Relaxed surfaces of Cs2Te3 (Cmc21)

Miller indices refer to the conventional cell with roughly a = 8.7 Å, b = 12.2 Å, c = 8.6 Å. A slab's termination, or an adsorbate's site, needn't be the most stable one. Unless it was free, the lattice is the bulk crystal's, which may come from another functional.

A (001) slab (16 Cs and 24 Te atoms), relaxed in r2SCAN+rVV10 with the first 22 atoms held:
40
Lattice="7.4299 0 0 -2.481 14.0116 0 0 0 33.5154" pbc="T T F"
Te 2.171 1.536 12.474
Te 4.646 8.542 12.474
Cs 1.578 6.371 13.013
Cs 4.052 13.377 13.013
Te 0.422 2.921 14.168
Te 5.369 6.431 14.168
Te 2.896 9.926 14.168
Te 0.413 13.437 14.168
Cs 4.157 2.941 15.439
Cs -0.798 9.947 15.439
Te 0.303 5.47 16.758
Te 2.778 12.476 16.758
Cs 0.897 0.634 17.297
Cs 3.371 7.64 17.297
Te 4.536 0.575 18.452
Te 2.053 4.085 18.452
Te -0.42 7.581 18.452
Te 4.527 11.091 18.452
Cs 5.747 4.065 19.723
Cs 0.791 11.071 19.723
Te 2.171 1.536 21.042
Te 4.646 8.542 21.042
Te 0.428 5.531 8.28
Cs 1.317 0.585 8.568
Cs 3.327 7.94 8.781
Te 2.6 14.006 9.577
Te 4.117 11.655 9.653
Te 2.167 4.122 9.882
Te -0.449 7.585 9.896
Cs 5.798 3.826 11.044
Cs 0.545 11.12 11.097
Cs 1.589 6.21 21.589
Cs 4.149 13.274 21.748
Te 2.58 9.782 22.545
Te 5.37 6.464 22.738
Te 0.52 13.477 22.73
Te 0.419 2.863 22.772
Cs 4.125 2.821 24.024
Cs -0.791 9.902 24.321
Te 3.111 11.044 24.883
